Relaxed surfaces of Al2GeO5 (P-1)

Miller indices refer to the conventional cell with roughly a = 5.4 Å, b = 5.4 Å, c = 6.7 Å, alpha = 109.0°, beta = 109.0°, gamma = 53.0°. A slab's termination, or an adsorbate's site, needn't be the most stable one. Unless it was free, the lattice is the bulk crystal's, which may come from another functional.

A (01-2) slab (16 Al, 8 Ge and 40 O atoms), relaxed in r2SCAN:
64
Lattice="5.3367 0 0 -1.1285 9.7591 0 0 0 24.8524" pbc="T T F"
O 0.494 7.656 6.784
O 4.374 1.571 7.533
O 1.646 0.637 7.552
O 3.543 3.794 7.836
O 3.131 6.459 7.847
Al 2.609 2.13 7.922
Al 1.217 8.81 7.921
O 1.223 3.338 7.95
Ge -0.539 6.858 7.959
Al 0.011 0.281 8.358
Al 2.246 4.951 8.384
Ge 4.967 2.998 8.641
O 0.519 5.647 8.638
O 2.621 9.228 8.895
O -0.233 8.419 9.03
O 2.931 2.013 9.714
O 0.098 1.332 9.791
O 4.789 3.861 10.222
O 2.25 4.725 10.21
Ge 3.598 0.499 10.532
Al 0.405 5.373 10.551
O 1.412 7 10.685
O 4.325 6.569 10.776
Al 0.002 8.124 11.024
Al 3.198 3.281 11.079
O 0.876 9.741 11.137
O 3.708 9.185 11.412
Ge 2.774 6.125 11.517
Al 0.641 1.181 11.586
O 4.156 1.827 11.913
O 1.565 2.683 11.851
O 3.344 4.596 12.441
O 0.808 5.221 12.412
O -0.004 7.989 12.94
O 2.587 7.133 13.002
Ge 1.378 3.691 13.335
Al 3.511 8.636 13.266
O 0.444 0.631 13.44
O 3.276 0.076 13.716
Al 4.15 1.692 13.828
Al 0.953 6.536 13.774
O -0.173 3.248 14.076
O 2.74 2.816 14.168
Al 3.747 4.444 14.301
Ge 0.554 9.317 14.32
O 1.902 5.091 14.643
O -0.637 5.955 14.63
O 1.221 7.804 15.139
O 4.054 8.484 15.062
O 4.385 1.397 15.823
O 1.531 0.588 15.957
O 3.633 4.17 16.215
Ge 4.522 6.818 16.211
Al 1.906 4.865 16.468
Al 4.141 9.536 16.494
Al 2.935 1.006 16.931
Ge 4.691 2.959 16.893
O 2.929 6.479 16.902
Al 1.543 7.686 16.93
O 1.021 3.357 17.006
O 0.609 6.022 17.017
O -0.222 8.246 17.319
O 2.506 9.179 17.301
O 3.658 2.16 18.069

A (11-2) slab (16 Al, 8 Ge and 40 O atoms), relaxed in r2SCAN:
64
Lattice="4.8032 0 0 0.0595 9.5103 0 0 0 26.5173" pbc="T T F"
O 3.367 5.029 7
O 1.631 1.308 7.73
O 0.777 6.294 7.667
Ge 4.698 4.49 7.957
O 4.087 2.721 8.241
O 3.125 7.619 8.193
Al 2.38 5.804 8.334
Al 2.316 9.191 8.282
O 1.54 4.069 8.568
Al 0.104 1.169 8.747
O 0.637 8.87 8.665
Al 2.413 2.534 8.903
Ge 4.758 7.248 9
O 3.257 0.644 9.435
O 3.98 5.409 9.437
O 1.455 6.455 10.094
O 1.032 1.736 10.192
O 3.214 2.821 10.827
O 4.064 7.562 10.761
Al 0.05 5.647 11.127
Ge 2.459 0.918 11.205
O 1.731 8.829 11.4
O 0.803 4.054 11.493
Al 2.45 7.098 11.612
Al 0.037 2.374 11.752
O 4.091 0.659 11.917
O 3.21 5.418 11.924
Ge 2.445 3.86 12.249
Al 0.079 8.548 12.179
O 0.823 6.687 12.531
O 1.655 1.865 12.605
O 3.443 7.726 13.232
O 3.873 2.975 13.285
O 0.858 8.836 13.912
O 1.69 4.013 13.986
Al 2.434 2.152 14.339
Ge 0.068 6.841 14.268
O 3.165 0.531 14.6
O 4.106 5.283 14.594
Al 2.476 8.326 14.766
Al 0.062 3.603 14.906
O 1.709 6.646 15.024
O 0.781 1.872 15.117
Ge 4.797 0.272 15.312
Al 2.463 5.053 15.39
O 4.101 7.879 15.69
O 3.252 3.139 15.756
O 1.48 8.965 16.326
O 1.057 4.245 16.424
O 3.999 0.546 17.082
O 3.336 5.292 17.08
Ge 2.557 3.452 17.518
Al 0.099 8.167 17.614
Al 2.348 0.021 17.77
O 1.875 1.831 17.853
O 0.972 6.631 17.949
Al 0.196 1.51 18.235
Al 0.132 4.897 18.183
O 4.191 3.081 18.324
O 3.228 7.98 18.277
Ge 2.618 6.211 18.56
O 0.881 9.392 18.787
O 1.735 4.407 18.851
O 3.948 5.672 19.517

A (001) slab (16 Al, 8 Ge and 40 O atoms), relaxed in r2SCAN:
64
Lattice="5.3367 0 0 -0.9891 8.5664 0 0 0 26.515" pbc="T T F"
O 2.337 0.717 6.682
O 4.109 7.038 7.278
Al 0.177 8.172 7.27
O 4.542 2.384 7.661
O 1.098 6.668 7.743
Al 3.173 1.367 8.053
Al -0.326 5.676 8.412
O 3.273 5.076 8.461
Ge 2.701 6.824 8.467
O 0.826 0.579 8.688
Ge 0.491 2.429 8.803
O 0.646 4.274 8.959
O 2.726 8.525 9.09
O 2.306 2.51 9.297
Al 2.297 4.341 9.849
O -0.703 6.752 9.883
Al 5.298 0.002 10.164
O 2.154 6.191 10.393
O -0.107 1.906 10.486
O 3.804 4.319 10.975
O 1.614 0.121 11.134
Ge 3.912 6.084 11.464
O 1.272 3.62 11.603
Ge 1.721 1.804 11.685
O 3.366 8.013 11.702
Al 4.698 3.055 11.818
Al 1.55 7.294 11.825
O 3.366 1.887 12.313
O 0.192 6.126 12.269
O 2.692 5.87 12.899
O 0.491 1.569 13.02
Al 1.135 4.863 13.226
Al 4.258 0.531 13.289
O -0.435 3.825 13.495
O 1.712 8.091 13.616
O 2.027 3.507 14.202
O 4.212 7.834 14.246
Al 0.695 2.339 14.697
Al 2.853 6.666 14.69
Ge 3.672 3.59 14.83
O 1.037 5.948 14.813
O 4.121 1.774 14.912
Ge 0.492 7.877 15.051
O 3.779 5.274 15.381
O 1.589 1.075 15.54
O 0.164 3.489 16.029
O 2.25 7.769 16.122
Al 0.095 5.392 16.351
O -0.23 7.208 16.632
Al 3.096 1.054 16.666
O 3.087 2.884 17.218
O 1.678 5.436 17.425
O 4.747 1.12 17.556
Ge 4.902 2.965 17.712
O 4.566 4.815 17.827
Ge 1.703 7.137 18.048
O 2.119 0.318 18.054
Al -0.607 8.285 18.103
Al 2.219 4.028 18.462
O 3.305 7.293 18.772
O 0.851 3.011 18.854
Al 4.227 5.788 19.245
O 0.295 6.923 19.237
O 3.056 4.677 19.833

A (21-4) slab (28 Al, 14 Ge and 70 O atoms), relaxed in r2SCAN:
112
Lattice="8.6233 0 0 -0.1224 10.6807 0 0 0 23.938" pbc="T T F"
O 8.021 8.311 6.771
O 6.506 0.141 7.027
O 3.92 1.783 6.955
O 0.905 6.156 6.988
O 0.427 2.332 7.067
O 2.329 3.889 7.129
Ge 2.244 1.891 7.332
Al 0.615 4.32 7.423
O 7.521 4.774 7.358
Ge 7.701 6.688 7.396
O 1.778 10.665 7.421
Al 7.664 1.349 7.567
O 5.853 6.484 7.598
Al 2.213 7.181 7.607
O 3.569 8.379 7.552
Al 0.351 9.504 7.603
O 3.245 6.126 8.519
O 6.494 2.117 8.622
O 4.739 3.912 8.571
O 1.348 8.414 8.604
O 8.127 10.623 8.638
Al 4.591 2.044 8.659
Al 6.158 5.004 8.703
Al 4.646 7.393 8.698
Al 2.939 9.747 8.687
Ge 6.037 10.322 8.725
Ge 3.03 4.393 8.797
O 4.463 0.178 8.927
O 2.662 2.347 9.099
O 6 8.615 9.076
O 1.036 4.356 9.216
O 7.904 6.6 9.204
O 7.151 4.209 10.037
O 5.479 6.319 10.064
O 3.367 8.416 10.114
O 0.09 1.902 10.216
O 1.749 10.39 10.225
Ge 6.971 2.473 10.386
Al -0.058 5.362 10.432
Al 6.967 7.705 10.362
Al 8.599 0.021 10.469
O 6.695 0.273 10.483
Al 1.525 2.958 10.487
Ge 1.48 8.301 10.526
O 8.358 8.832 10.602
O 5.069 2.219 10.693
O 3.081 4.306 10.699
O 1.358 6.536 10.802
O 2.517 2.017 11.7
O 0.786 4.195 11.706
O 7.425 6.285 11.664
O 5.76 8.27 11.704
O 4 10.409 11.817
Al 5.532 0.815 11.938
Ge 5.476 6.125 11.947
Ge 2.413 0.274 11.991
Al 3.944 3.199 11.969
Al 2.356 5.584 12
Al 3.883 8.54 11.969
O 3.766 6.67 12.121
O 7.103 2.203 12.232
O 5.372 4.381 12.238
O 2.007 8.809 12.234
O 0.464 0.114 12.274
O 6.408 10.544 13.136
O 4.807 2.093 13.239
O 2.82 4.18 13.245
O 8.032 8.248 13.336
Ge 6.286 8.779 13.412
Al 7.947 1.037 13.506
Al 6.364 3.441 13.451
O 1.194 6.125 13.455
Al 7.913 6.378 13.469
Ge 0.918 3.926 13.552
Al 0.8 9.375 13.576
O 7.799 4.497 13.722
O 6.018 6.69 13.713
O 4.4 8.664 13.824
O 2.409 0.08 13.874
O 0.738 2.19 13.901
O 6.853 2.043 14.722
O 8.486 10.479 14.734
O 5.226 4.052 14.839
O 1.767 8.464 14.862
O 3.425 6.221 15.011
Ge 4.859 2.006 15.141
Al 1.73 1.395 15.235
Ge 1.729 6.758 15.213
Al 3.12 9.686 15.24
O 1.395 4.282 15.316
Al 3.298 4.355 15.279
O 8.263 6.456 15.3
Al 4.827 7.332 15.251
O 6.418 8.666 15.334
O 4.643 0.273 15.419
O 3.15 2.487 15.367
Al 7.415 7.576 16.335
Al 5.553 9.898 16.331
O 1.914 10.595 16.34
Al 0.225 5.05 16.371
O 4.197 8.701 16.386
Al 7.274 2.078 16.515
O 5.988 6.414 16.517
Ge 0.065 10.391 16.542
O 0.368 1.625 16.58
Ge 5.645 4.508 16.606
O 5.56 2.509 16.809
O 7.462 4.067 16.871
O 1.383 6.258 16.911
O 6.984 0.243 16.95
O 3.969 4.616 16.983
O 8.369 8.768 17.167
